Relaxed structures from a DFT study of GaMe3 adsorbed on hydroxylated bixbyite Y2O3(111), with 3.1 bridging OH per nm²

They can include metastable forms and reference structures, such as a clean host or a free molecule. Learned potentials proposed many of the starting structures, and made any amorphous part.

A slab (C3GaH21O78Y48), relaxed in r2SCAN+rVV10 with the first 49 atoms held:
151
Lattice="14.9658 0 0 -7.4829 12.9608 0 0 0 32" pbc="T T F"
H -1.825 3.313 5.002
H 5.525 9.718 5.001
H -3.696 12.884 5
H 0.259 6.599 5.153
H -1.896 9.438 5.152
H 1.629 9.884 5.155
O -1.912 3.443 5.949
O 5.454 9.578 5.948
O -3.539 12.895 5.947
O 0.044 6.606 6.089
O -1.782 9.615 6.089
O 1.737 9.692 6.09
O 3.625 6.319 6.573
O -3.821 6.657 6.573
O 0.195 12.936 6.573
O 10.947 0.073 6.771
O 9.253 3.142 6.771
O 2.075 3.438 6.77
O 5.58 3.372 6.772
O 7.615 6.438 6.772
O 9.425 9.44 6.77
Y -1.958 5.545 7.085
Y 3.656 8.487 7.086
Y -1.699 11.879 7.085
Y 3.739 2.058 7.239
Y 7.326 2.067 7.162
Y 11.31 2.204 7.24
Y 9.509 5.306 7.162
Y 5.612 5.577 7.162
Y 7.397 8.688 7.24
Y 1.765 5.472 7.426
Y -0.001 8.637 7.362
Y -3.624 8.691 7.426
Y 1.857 11.748 7.427
Y 0.221 2.395 7.503
Y -5.519 11.567 7.505
Y 5.295 11.95 7.504
O 1.839 0.818 7.775
O 13.335 1.179 7.775
O 7.274 10.954 7.776
O 5.481 0.798 8.087
O 11.531 4.343 8.086
O -0.264 4.528 8.118
O 5.435 7.81 8.087
O 3.69 10.464 8.118
O -3.429 10.92 8.118
O -1.657 7.545 8.301
O 1.773 7.75 8.301
O -0.12 10.617 8.302
O 7.575 2.309 9.307
O 5.712 5.242 9.304
O 9.177 5.395 9.309
O 11.03 1.927 9.48
O 3.643 2.442 9.473
O 7.782 8.581 9.477
O 2.043 5.155 9.642
O -4.042 8.598 9.642
O 1.99 12.144 9.645
O 0.227 2.157 9.737
O -5.737 11.683 9.732
O 5.505 12.085 9.736
Y 2.103 0.945 10.109
Y 13.096 1.343 10.107
Y 7.253 10.664 10.111
Y 5.619 1.338 10.188
Y 10.988 4.185 10.19
Y 5.837 7.421 10.188
Y 0.012 4.334 10.334
Y -3.739 10.79 10.321
Y 3.733 10.799 10.326
Y 7.483 4.314 10.359
Y 9.129 1.207 10.489
Y 3.977 4.44 10.476
Y 1.888 7.294 10.534
Y 9.338 7.293 10.483
Y -2.111 7.678 10.532
Y 0.22 10.923 10.544
O -0.216 6.503 10.906
O 1.977 9.517 10.921
O -1.758 9.896 10.916
O 4.026 0.02 11
O 12.932 3.478 11.028
O 5.491 9.461 11.007
O 7.188 0.052 11.19
O 11.307 6.176 11.21
O 3.95 6.698 11.181
O 5.79 3.226 11.387
O 9.273 3.383 11.388
O 7.389 6.333 11.388
O 1.639 1.105 12.337
O 7.62 10.98 12.346
O 13.186 0.884 12.355
O -4.061 10.662 12.516
O 3.773 11.136 12.534
O 9.534 0.825 12.591
O 0.25 4.168 12.566
O 3.437 4.276 12.56
O 9.473 7.845 12.588
O -1.871 7.77 12.826
O 1.651 7.45 12.856
O 0.189 10.627 12.86
Y -1.74 3.109 13.207
Y -0.191 6.305 13.158
Y 2.179 9.656 13.163
Y 5.624 9.854 13.217
Y -1.997 10.001 13.166
Y -3.87 12.9 13.206
Y -7.476 12.956 13.29
Y 3.668 6.414 13.433
Y -3.797 6.628 13.426
Y 0.079 12.891 13.425
Y 9.348 3.046 13.538
Y 5.449 3.319 13.539
Y 7.625 6.572 13.54
Y 11.313 0.141 13.581
Y 1.963 3.088 13.574
Y 9.172 9.744 13.573
O 7.346 2.182 13.916
O 9.378 5.264 13.892
O 5.715 5.487 13.911
O 4.017 8.564 13.865
O -1.955 12.137 13.859
O -2.07 5.183 14.022
O 3.813 1.959 14.078
O 11.361 2.327 14.085
O 7.284 8.675 14.091
O -0.036 2.006 14.529
O -3.855 8.803 14.634
O 5.742 11.898 14.556
O -5.699 11.984 14.557
O 2.064 5.142 14.735
O 2.026 11.971 14.696
H -0.953 8.081 15.395
H -0.256 2.12 15.459
H 0.527 7.1 15.517
H 5.854 11.71 15.492
H -5.573 12.181 15.489
H -3.707 8.678 15.576
H 1.951 11.819 15.642
H 1.853 5.308 15.657
Ga -1.81 5.611 15.898
C -0.509 7.199 15.872
H 10.523 6.244 15.982
H -1.68 3.132 16.62
H -0.027 3.819 16.58
C -3.568 6.225 16.643
C -1.072 4.018 16.835
H -0.405 7.449 16.933
H -3.483 7.203 17.127
H 11.128 5.511 17.427
H -1.115 4.175 17.916

A slab (C3GaH21O78Y48), relaxed in r2SCAN+rVV10 with the first 49 atoms held:
151
Lattice="14.9658 0 0 -7.4829 12.9608 0 0 0 32" pbc="T T F"
H -1.825 3.313 5.002
H 5.525 9.718 5.001
H -3.696 12.884 5
H 0.259 6.599 5.153
H -1.896 9.438 5.152
H 1.629 9.884 5.155
O -1.912 3.443 5.949
O 5.454 9.578 5.948
O -3.539 12.895 5.947
O 0.044 6.606 6.089
O -1.782 9.615 6.089
O 1.737 9.692 6.09
O 3.625 6.319 6.573
O -3.821 6.657 6.573
O 0.195 12.936 6.573
O 10.947 0.073 6.771
O 9.253 3.142 6.771
O 2.075 3.438 6.77
O 5.58 3.372 6.772
O 7.615 6.438 6.772
O 9.425 9.44 6.77
Y -1.958 5.545 7.085
Y 3.656 8.487 7.086
Y -1.699 11.879 7.085
Y 3.739 2.058 7.239
Y 7.326 2.067 7.162
Y 11.31 2.204 7.24
Y 9.509 5.306 7.162
Y 5.612 5.577 7.162
Y 7.397 8.688 7.24
Y 1.765 5.472 7.426
Y -0.001 8.637 7.362
Y -3.624 8.691 7.426
Y 1.857 11.748 7.427
Y 0.221 2.395 7.503
Y -5.519 11.567 7.505
Y 5.295 11.95 7.504
O 1.839 0.818 7.775
O 13.335 1.179 7.775
O 7.274 10.954 7.776
O 5.481 0.798 8.087
O 11.531 4.343 8.086
O -0.264 4.528 8.118
O 5.435 7.81 8.087
O 3.69 10.464 8.118
O -3.429 10.92 8.118
O -1.657 7.545 8.301
O 1.773 7.75 8.301
O -0.12 10.617 8.302
O 7.567 2.32 9.305
O 5.7 5.244 9.31
O 9.174 5.4 9.307
O 11.025 1.928 9.473
O 3.64 2.445 9.477
O 7.779 8.584 9.48
O 2.054 5.158 9.642
O -4.033 8.608 9.645
O 1.992 12.148 9.643
O 0.23 2.148 9.73
O -5.739 11.682 9.736
O 5.498 12.075 9.737
Y 2.101 0.946 10.11
Y 13.093 1.344 10.108
Y 7.252 10.665 10.106
Y 5.616 1.34 10.188
Y 10.993 4.192 10.188
Y 5.844 7.419 10.191
Y 0.004 4.324 10.32
Y -3.74 10.79 10.326
Y 3.721 10.799 10.332
Y 7.484 4.318 10.36
Y 9.128 1.219 10.478
Y 3.976 4.437 10.488
Y 1.886 7.291 10.536
Y 9.353 7.297 10.488
Y -2.091 7.685 10.543
Y 0.218 10.942 10.535
O -0.211 6.487 10.915
O 1.957 9.519 10.91
O -1.753 9.909 10.92
O 4.023 0.021 11.007
O 12.931 3.471 10.999
O 5.486 9.457 11.025
O 7.186 0.065 11.182
O 11.323 6.193 11.188
O 3.961 6.7 11.213
O 5.781 3.228 11.391
O 9.273 3.395 11.388
O 7.398 6.335 11.386
O 13.185 0.863 12.337
O 1.643 1.107 12.346
O 7.606 10.975 12.354
O 0.274 4.105 12.513
O -4.052 10.656 12.533
O 9.539 0.832 12.564
O 3.428 4.282 12.595
O 9.482 7.84 12.589
O 3.749 11.091 12.561
O 1.686 7.453 12.83
O -1.82 7.805 12.859
O 0.199 10.657 12.857
Y -1.759 3.154 13.205
Y -0.183 6.226 13.164
Y 2.118 9.645 13.163
Y 5.661 9.898 13.203
Y -1.975 10.013 13.163
Y -3.867 12.901 13.216
Y -0.002 0.004 13.289
Y 3.643 6.358 13.43
Y -3.724 6.579 13.424
Y 0.089 12.921 13.432
Y 9.361 3.055 13.54
Y 5.458 3.314 13.544
Y 7.651 6.569 13.536
Y 11.309 0.15 13.572
Y 1.934 3.065 13.573
Y 9.185 9.722 13.581
O 7.352 2.198 13.915
O -2.055 5.194 13.859
O 9.4 5.266 13.916
O 5.718 5.487 13.882
O -1.947 12.152 13.866
O 4.032 8.577 14.011
O 3.806 1.967 14.091
O 11.357 2.316 14.079
O 7.269 8.672 14.084
O 5.761 11.925 14.527
O -0.052 2.029 14.557
O 1.754 5.215 14.638
O -5.696 11.982 14.556
O -3.898 8.727 14.694
O 1.999 12.129 14.722
H 1.02 8.014 15.43
H -0.287 2.038 15.488
H 5.771 11.674 15.456
H -5.589 12.172 15.492
H 1.736 5.407 15.579
H -3.73 8.738 15.64
H 1.111 9.786 15.557
H 1.959 11.882 15.649
Ga 3.581 8.565 15.9
C 1.553 8.843 15.911
H 3.777 5.849 16.082
C 4.077 6.761 16.609
H 5.647 9.952 16.6
H 4.204 11.014 16.589
H 5.163 6.709 16.709
C 4.577 10.015 16.832
H 1.283 8.806 16.972
H 3.647 6.678 17.612
H 4.482 9.89 17.914

A slab (C3GaH21O78Y48), relaxed in r2SCAN+rVV10 with the first 49 atoms held:
151
Lattice="14.9658 0 0 -7.4829 12.9608 0 0 0 32" pbc="T T F"
H -1.825 3.313 5.002
H 5.525 9.718 5.001
H -3.696 12.884 5
H 0.259 6.599 5.153
H -1.896 9.438 5.152
H 1.629 9.884 5.155
O -1.912 3.443 5.949
O 5.454 9.578 5.948
O -3.539 12.895 5.947
O 0.044 6.606 6.089
O -1.782 9.615 6.089
O 1.737 9.692 6.09
O 3.625 6.319 6.573
O -3.821 6.657 6.573
O 0.195 12.936 6.573
O 10.947 0.073 6.771
O 9.253 3.142 6.771
O 2.075 3.438 6.77
O 5.58 3.372 6.772
O 7.615 6.438 6.772
O 9.425 9.44 6.77
Y -1.958 5.545 7.085
Y 3.656 8.487 7.086
Y -1.699 11.879 7.085
Y 3.739 2.058 7.239
Y 7.326 2.067 7.162
Y 11.31 2.204 7.24
Y 9.509 5.306 7.162
Y 5.612 5.577 7.162
Y 7.397 8.688 7.24
Y 1.765 5.472 7.426
Y -0.001 8.637 7.362
Y -3.624 8.691 7.426
Y 1.857 11.748 7.427
Y 0.221 2.395 7.503
Y -5.519 11.567 7.505
Y 5.295 11.95 7.504
O 1.839 0.818 7.775
O 13.335 1.179 7.775
O 7.274 10.954 7.776
O 5.481 0.798 8.087
O 11.531 4.343 8.086
O -0.264 4.528 8.118
O 5.435 7.81 8.087
O 3.69 10.464 8.118
O -3.429 10.92 8.118
O -1.657 7.545 8.301
O 1.773 7.75 8.301
O -0.12 10.617 8.302
O 7.567 2.321 9.304
O 5.702 5.245 9.309
O 9.175 5.401 9.307
O 11.026 1.929 9.473
O 3.64 2.444 9.476
O 7.778 8.584 9.481
O 2.054 5.157 9.641
O -4.033 8.608 9.645
O 1.993 12.148 9.643
O 0.23 2.148 9.73
O -5.74 11.681 9.737
O 5.498 12.075 9.737
Y 2.101 0.945 10.111
Y 13.093 1.344 10.109
Y 7.251 10.665 10.108
Y 5.617 1.339 10.188
Y 10.995 4.193 10.188
Y 5.843 7.419 10.191
Y 0.005 4.323 10.321
Y -3.74 10.789 10.326
Y 3.72 10.799 10.334
Y 7.485 4.319 10.359
Y 9.129 1.22 10.477
Y 3.977 4.436 10.483
Y 1.885 7.29 10.533
Y 9.352 7.298 10.489
Y -2.091 7.686 10.543
Y 0.218 10.944 10.534
O -0.212 6.487 10.915
O 1.956 9.518 10.907
O -1.752 9.91 10.921
O 4.023 0.02 11.007
O 12.932 3.472 11
O 5.484 9.456 11.029
O 7.186 0.067 11.181
O 11.323 6.194 11.189
O 3.96 6.699 11.21
O 5.783 3.228 11.388
O 9.274 3.397 11.387
O 7.396 6.334 11.388
O 13.186 0.863 12.337
O 1.643 1.105 12.346
O 7.604 10.973 12.356
O 0.276 4.109 12.517
O -4.052 10.655 12.534
O 9.541 0.834 12.561
O 3.432 4.277 12.587
O 9.48 7.84 12.59
O 3.745 11.089 12.565
O 1.685 7.451 12.826
O -1.819 7.806 12.86
O 0.2 10.661 12.856
Y -1.758 3.155 13.206
Y -0.183 6.228 13.165
Y 2.114 9.64 13.159
Y 5.657 9.895 13.208
Y -1.974 10.015 13.163
Y -3.867 12.9 13.216
Y -0.003 0.004 13.29
Y 3.638 6.354 13.426
Y -3.724 6.58 13.425
Y 0.09 12.925 13.432
Y 9.363 3.055 13.539
Y 5.458 3.312 13.54
Y 7.65 6.568 13.538
Y 11.307 0.152 13.573
Y 1.938 3.067 13.573
Y 9.184 9.722 13.581
O 7.352 2.201 13.912
O -2.054 5.195 13.86
O 9.4 5.266 13.916
O 5.715 5.484 13.891
O -1.946 12.153 13.865
O 4.024 8.573 14.022
O 3.808 1.966 14.09
O 11.358 2.318 14.078
O 7.267 8.671 14.085
O 5.76 11.923 14.529
O -0.05 2.029 14.557
O 1.786 5.216 14.635
O -5.696 11.981 14.556
O -3.9 8.726 14.695
O 1.994 12.164 14.732
H 0.959 8.069 15.415
H -0.283 2.04 15.489
H 1.057 9.844 15.509
H 5.77 11.675 15.459
H -5.589 12.171 15.492
H 1.82 5.408 15.576
H -3.731 8.737 15.641
H 1.956 11.9 15.654
Ga 3.525 8.583 15.899
C 1.498 8.906 15.876
H 4.315 5.994 15.982
C 3.885 6.755 16.643
H 5.603 9.941 16.62
H 4.181 11.027 16.569
C 4.531 10.024 16.831
H 1.235 8.886 16.939
H 2.999 6.33 17.125
H 4.636 6.887 17.428
H 4.413 9.915 17.913

A slab (C3GaH21O78Y48), relaxed in r2SCAN+rVV10 with the first 49 atoms held:
151
Lattice="14.9658 0 0 -7.4829 12.9608 0 0 0 32" pbc="T T F"
H -1.825 3.313 5.002
H 5.525 9.718 5.001
H -3.696 12.884 5
H 0.259 6.599 5.153
H -1.896 9.438 5.152
H 1.629 9.884 5.155
O -1.912 3.443 5.949
O 5.454 9.578 5.948
O -3.539 12.895 5.947
O 0.044 6.606 6.089
O -1.782 9.615 6.089
O 1.737 9.692 6.09
O 3.625 6.319 6.573
O -3.821 6.657 6.573
O 0.195 12.936 6.573
O 10.947 0.073 6.771
O 9.253 3.142 6.771
O 2.075 3.438 6.77
O 5.58 3.372 6.772
O 7.615 6.438 6.772
O 9.425 9.44 6.77
Y -1.958 5.545 7.085
Y 3.656 8.487 7.086
Y -1.699 11.879 7.085
Y 3.739 2.058 7.239
Y 7.326 2.067 7.162
Y 11.31 2.204 7.24
Y 9.509 5.306 7.162
Y 5.612 5.577 7.162
Y 7.397 8.688 7.24
Y 1.765 5.472 7.426
Y -0.001 8.637 7.362
Y -3.624 8.691 7.426
Y 1.857 11.748 7.427
Y 0.221 2.395 7.503
Y -5.519 11.567 7.505
Y 5.295 11.95 7.504
O 1.839 0.818 7.775
O 13.335 1.179 7.775
O 7.274 10.954 7.776
O 5.481 0.798 8.087
O 11.531 4.343 8.086
O -0.264 4.528 8.118
O 5.435 7.81 8.087
O 3.69 10.464 8.118
O -3.429 10.92 8.118
O -1.657 7.545 8.301
O 1.773 7.75 8.301
O -0.12 10.617 8.302
O 7.567 2.32 9.304
O 5.702 5.245 9.309
O 9.175 5.401 9.307
O 11.026 1.929 9.473
O 3.64 2.444 9.476
O 7.778 8.584 9.481
O 2.054 5.157 9.641
O -4.033 8.608 9.645
O 1.993 12.148 9.643
O 0.23 2.148 9.73
O -5.74 11.681 9.737
O 5.497 12.075 9.737
Y 2.101 0.945 10.111
Y 13.093 1.344 10.109
Y 7.251 10.665 10.108
Y 5.617 1.339 10.188
Y 10.995 4.192 10.188
Y 5.844 7.419 10.191
Y 0.005 4.323 10.321
Y -3.74 10.789 10.326
Y 3.72 10.799 10.334
Y 7.485 4.318 10.359
Y 9.129 1.219 10.477
Y 3.977 4.436 10.483
Y 1.885 7.29 10.533
Y 9.352 7.298 10.489
Y -2.091 7.686 10.543
Y 0.218 10.944 10.534
O -0.212 6.487 10.915
O 1.956 9.518 10.907
O -1.752 9.91 10.921
O 4.023 0.02 11.007
O 12.932 3.472 11
O 5.484 9.456 11.028
O 7.186 0.067 11.181
O 11.323 6.194 11.189
O 3.96 6.699 11.21
O 5.783 3.228 11.388
O 9.274 3.397 11.387
O 7.397 6.334 11.388
O 13.186 0.863 12.337
O 1.643 1.105 12.346
O 7.603 10.973 12.356
O 0.276 4.109 12.516
O -4.052 10.655 12.534
O 9.541 0.834 12.561
O 3.432 4.277 12.587
O 9.481 7.84 12.59
O 3.745 11.089 12.565
O 1.685 7.451 12.826
O -1.819 7.806 12.86
O 0.201 10.66 12.857
Y -1.758 3.155 13.206
Y -0.183 6.227 13.166
Y 2.115 9.639 13.159
Y 5.657 9.895 13.208
Y -1.974 10.015 13.163
Y -3.867 12.9 13.216
Y -0.003 0.004 13.29
Y 3.638 6.354 13.425
Y -3.724 6.579 13.425
Y 0.091 12.925 13.433
Y 9.363 3.055 13.539
Y 5.458 3.312 13.54
Y 7.651 6.568 13.538
Y 11.307 0.152 13.573
Y 1.938 3.067 13.573
Y 9.184 9.722 13.581
O 7.353 2.201 13.912
O -2.054 5.195 13.86
O 9.401 5.266 13.916
O 5.715 5.484 13.89
O -1.946 12.153 13.865
O 4.025 8.572 14.022
O 3.808 1.966 14.09
O 11.358 2.318 14.078
O 7.267 8.671 14.085
O 5.759 11.923 14.529
O -0.049 2.029 14.557
O 1.786 5.217 14.635
O -5.696 11.981 14.556
O -3.9 8.726 14.695
O 1.994 12.165 14.733
H 0.961 8.071 15.41
H -0.283 2.04 15.489
H 1.062 9.845 15.514
H 5.769 11.674 15.459
H -5.589 12.171 15.492
H 1.82 5.409 15.576
H -3.73 8.737 15.641
H 1.956 11.902 15.655
Ga 3.528 8.581 15.898
C 1.501 8.904 15.877
H 4.32 5.993 15.979
C 3.89 6.753 16.641
H 5.606 9.939 16.616
H 4.183 11.024 16.572
C 4.535 10.021 16.831
H 1.237 8.879 16.939
H 3.006 6.326 17.124
H 4.642 6.885 17.424
H 4.42 9.909 17.913

The free adsorbate (C3GaH9), relaxed in r2SCAN+rVV10:
13
C3GaH9
Ga 0.005 -0.002 -0.012
C -1.906 0.372 0.21
H -2.394 0.315 -0.768
H -2.08 1.38 0.592
H -2.402 -0.345 0.865
C 0.692 -1.799 0.365
H 0.703 -1.962 1.447
H 1.705 -1.954 -0.006
H 0.04 -2.565 -0.059
C 1.219 1.425 -0.589
H 1.996 1.051 -1.257
H 0.695 2.246 -1.078
H 1.726 1.837 0.289
